Relaxed surfaces of Ge4TeSe3 (Pmn21)

Miller indices refer to the conventional cell with roughly a = 11.5 Å, b = 5.9 Å, c = 5.9 Å. A slab's termination, or an adsorbate's site, needn't be the most stable one. Unless it was free, the lattice is the bulk crystal's, which may come from another functional.

A (310) slab (32 Ge, 24 Se and 8 Te atoms), relaxed in r2SCAN+rVV10 with the first 21 atoms held:
64
Lattice="5.8226 0 0 0 20.862 0 0 0 26.8831" pbc="T T F"
Ge 2.907 20.143 11.187
Ge 5.638 14.067 11.686
Se 3.048 14.011 11.794
Ge 2.727 3.266 11.928
Se 0.137 3.387 11.921
Se 3.068 17.974 12.608
Ge 5.636 17.957 12.619
Se 0.157 7.415 12.691
Ge 2.725 7.432 12.68
Se 3.048 1.141 13.378
Ge 5.638 1.262 13.371
Se 0.137 11.379 13.505
Ge 2.727 11.323 13.613
Ge 5.819 5.247 14.112
Te 3.037 5.071 14.227
Te 0.126 15.452 14.259
Ge 2.907 15.276 14.375
Ge 5.638 9.2 14.873
Se 3.048 9.145 14.982
Ge 2.727 19.261 15.116
Se 0.137 19.383 15.108
Se 0.132 0.386 7.231
Ge 2.679 0.357 7.327
Te 0.1 4.385 7.677
Te 3.078 14.901 7.8
Ge 2.823 4.28 8.105
Ge 5.771 14.728 8.191
Ge 5.582 19.133 8.537
Se 3.055 19.119 8.647
Ge 2.655 8.08 8.789
Se 0.134 8.179 8.84
Ge 5.695 2.063 9.208
Se 3.007 2.037 9.332
Se 0.189 12.529 9.411
Ge 2.721 12.681 9.48
Ge 5.698 5.901 10.015
Se 3.002 5.889 10.143
Ge 2.769 16.185 10.274
Se 0.127 16.251 10.321
Te 3.053 9.854 10.897
Ge 5.79 9.593 10.957
Te 0.114 20.353 11.071
Se 3.039 13.116 15.822
Ge 5.688 13.082 15.777
Se 0.153 2.846 15.983
Ge 2.693 2.806 16.058
Se 3.024 17.129 16.57
Ge 5.654 17.254 16.648
Se 0.123 6.598 16.752
Ge 2.792 6.55 16.876
Ge 5.799 20.742 17.384
Te 0.163 10.476 17.535
Te 3.076 0.14 17.585
Ge 2.967 10.357 17.696
Ge 5.622 4.33 18.001
Se 3.066 4.345 18.12
Ge 2.725 14.248 18.217
Se 0.189 14.344 18.193
Ge 2.663 18.564 18.785
Ge 5.606 8.075 18.88
Se 0.181 18.675 18.852
Se 3.11 8.206 19.002
Se 3.085 12.185 19.604
Ge 5.609 12.325 19.632
